Relaxed structures: Ccce AuSn4(010) on Fm-3m CaS(100)

2 cells of AuSn4(010) on 5 of CaS(100), with [10-1] along [01-3]; the film is strained by −2.5% and −2.7% in the plane and +3.0% along its normal. The learned potential PET-MAD placed the film on the substrate, for up to three pairs of terminations. DFT then relaxed up to 6 Å on each side of the interface, with the rest of the substrate held and the rest of the film rigid, and the same atoms of each slab alone.

The interface (8 Au, 35 Ca, 35 S and 32 Sn atoms), relaxed in r2SCAN+rVV10:
110
Lattice="4.0193 8.0386 0 -8.0386 4.0193 0 0 0 43.2" pbc="T T F"
S -2.006 2.008 6.533
S -6.026 6.027 6.533
S -2.006 6.027 6.533
S 2.013 6.027 6.533
S -2.006 10.046 6.533
Ca -4.016 4.017 6.614
Ca 0.003 4.017 6.614
Ca -4.016 8.036 6.614
Ca 0.003 8.036 6.614
Ca -4.016 12.055 6.614
S 0 -0.001 9.407
Ca -2.007 2.009 9.373
S -4.019 4.019 9.407
S 0 4.019 9.407
Ca -6.027 6.028 9.373
Ca -2.007 6.028 9.373
Ca 2.012 6.028 9.373
S -4.019 8.038 9.407
S 0 8.038 9.407
Ca -2.007 10.047 9.373
Ca 0 0 12.23
S -2.01 2.01 12.23
Ca -4.019 4.019 12.23
Ca 0 4.019 12.23
S -6.029 6.029 12.23
S -2.01 6.029 12.23
S 2.01 6.029 12.23
Ca -4.019 8.039 12.23
Ca 0 8.039 12.23
S -2.01 10.048 12.23
S 0 0 15.072
Ca -2.01 2.01 15.072
S -4.019 4.019 15.072
S 0 4.019 15.072
Ca -6.029 6.029 15.072
Ca -2.01 6.029 15.072
Ca 2.01 6.029 15.072
S -4.019 8.039 15.072
S 0 8.039 15.072
Ca -2.01 10.048 15.072
Ca 0 0 17.914
S -2.01 2.01 17.914
Ca -4.019 4.019 17.914
Ca 0 4.019 17.914
S -6.029 6.029 17.914
S -2.01 6.029 17.914
S 2.01 6.029 17.914
Ca -4.019 8.039 17.914
Ca 0 8.039 17.914
S -2.01 10.048 17.914
Ca -6.024 6.031 20.686
Ca 2.011 6.036 20.736
S 4.013 8.039 20.745
Ca -2.017 2.012 20.766
S -4.019 4.019 20.75
S 0.01 4.027 20.767
Ca -2.007 6.026 20.768
S -4.022 8.048 20.761
S 0.006 8.03 20.773
Ca -2.006 10.048 20.763
S -6.006 6.061 23.416
S -2.013 2.001 23.591
Ca -4.023 4.007 23.597
Ca -0.04 3.985 23.608
Ca -7.997 4.071 23.555
S -2.009 6.002 23.589
S 2.031 6.025 23.628
Ca -3.96 8.013 23.598
Ca -0.046 8.076 23.639
S -2.03 10.068 23.575
Au -6.152 5.822 25.91
Sn 2.227 6.497 26.255
Au -0.016 7.778 26.742
Sn -2.918 2.091 27.012
Sn -1.35 5.542 27.021
Sn -3.27 11.68 26.991
Sn -4.995 7.946 27.128
Sn -2.337 8.998 27.103
Sn -0.234 2.925 27.159
Sn -4.062 4.711 27.22
Sn 1.141 7.238 29.807
Sn -3.641 11.328 29.908
Sn -2.941 2.546 29.981
Sn 0.449 2.556 29.987
Sn -4.936 5.239 29.991
Sn -1.565 5.255 29.988
Sn -4.953 8.631 29.967
Sn -1.574 8.584 29.954
Au -1.263 0.894 31.547
Au -5.281 2.902 31.539
Au 0.748 4.912 31.539
Au -3.273 6.923 31.547
Sn -6.961 4.564 33.12
Sn -0.932 6.574 33.12
Sn -5.606 7.286 33.127
Sn 0.423 9.296 33.127
Sn -0.927 3.24 33.172
Sn -3.611 4.586 33.179
Sn 2.418 6.596 33.179
Sn -2.937 9.269 33.172
Sn -0.113 2.625 35.956
Sn -7.01 4.074 36.01
Sn -4.428 5.183 35.967
Sn -0.981 6.084 36.01
Sn 1.601 7.193 35.967
Sn -5.567 7.752 36.025
Sn -2.123 8.654 35.956
Sn 0.462 9.762 36.025
Au -2.267 3.905 36.647
Au -4.277 9.934 36.647

The strained slab of Ccce AuSn4(010) alone (8 Au and 32 Sn atoms), relaxed in r2SCAN+rVV10:
40
Lattice="4.0193 8.0386 0 -8.0386 4.0193 0 0 0 24" pbc="T T F"
Au -6.297 5.928 6.927
Au -0.268 7.938 6.927
Sn -3.091 2.143 7.461
Sn -1.465 5.693 7.456
Sn -5.101 8.172 7.461
Sn -3.474 11.722 7.456
Sn -0.47 3.087 7.62
Sn -4.086 4.749 7.622
Sn 1.943 6.758 7.622
Sn -2.48 9.116 7.62
Sn -2.945 2.572 10.422
Sn 0.409 2.579 10.443
Sn -4.956 5.26 10.446
Sn -1.604 5.27 10.421
Sn 1.073 7.27 10.446
Sn -4.954 8.601 10.422
Sn -1.6 8.608 10.443
Sn -3.614 11.299 10.421
Au -1.27 0.906 12.006
Au -5.288 2.913 11.998
Au 0.741 4.923 11.998
Au -3.28 6.935 12.006
Sn -0.934 3.251 13.631
Sn -6.968 4.576 13.579
Sn -3.618 4.598 13.639
Sn -0.939 6.586 13.579
Sn 2.411 6.607 13.639
Sn -5.613 7.298 13.586
Sn -2.944 9.28 13.631
Sn 0.416 9.308 13.586
Sn -0.12 2.636 16.416
Sn -4.435 5.195 16.426
Sn 1.594 7.204 16.426
Sn -2.13 8.665 16.416
Sn -7.017 4.086 16.469
Sn -0.988 6.096 16.469
Sn -5.574 7.764 16.484
Sn 0.455 9.773 16.484
Au -2.274 3.916 17.106
Au -4.284 9.945 17.106
